Relaxed crystal structures

Cu2SnTeS2 (Cmc21), relaxed in r2SCAN+rVV10:
{"group": "Cmc2_1", "cell": {"a": 11.793, "b": 6.874, "c": 6.579}, "sites": [["Cu", "8b", 0.1883, 0.1509, 0], ["Sn", "4a", 0, 0.2912, 0.445], ["Te", "4a", 0, 0.3063, 0.8716], ["S", "8b", 0.1817, 0.1497, 0.3499]]}

PbCu2TeSe2 (Cmc21), relaxed in r2SCAN+rVV10:
{"group": "Cmc2_1", "cell": {"a": 12.337, "b": 7.423, "c": 6.704}, "sites": [["Cu", "8b", 0.1859, 0.1478, 0], ["Pb", "4a", 0, 0.3093, 0.4325], ["Te", "4a", 0, 0.2736, 0.8871], ["Se", "8b", 0.2019, 0.1361, 0.3485]]}

Cu2GeTeSe2 (Cmc21), relaxed in r2SCAN+rVV10:
{"group": "Cmc2_1", "cell": {"a": 11.849, "b": 6.947, "c": 6.658}, "sites": [["Cu", "8b", 0.1752, 0.1577, 0], ["Ge", "4a", 0, 0.3106, 0.4581], ["Te", "4a", 0, 0.3212, 0.8583], ["Se", "8b", 0.1717, 0.1612, 0.3602]]}

Cu2SnTeSe2 (Cmc21), relaxed in r2SCAN+rVV10:
{"group": "Cmc2_1", "cell": {"a": 12.195, "b": 7.106, "c": 6.805}, "sites": [["Cu", "8b", 0.1786, 0.1569, 0], ["Sn", "4a", 0, 0.3036, 0.4594], ["Te", "4a", 0, 0.3066, 0.8758], ["Se", "8b", 0.1811, 0.1517, 0.3543]]}

Cu2SiTe3 (Cmc21), relaxed in r2SCAN+rVV10:
{"group": "Cmc2_1", "cell": {"a": 12.44, "b": 7.189, "c": 6.872}, "sites": [["Cu", "8b", 0.1653, 0.1645, 0], ["Si", "4a", 0, 0.3307, 0.479], ["Te", "4a", 0, 0.3279, 0.8622], ["Te", "8b", 0.1678, 0.1689, 0.3702]]}
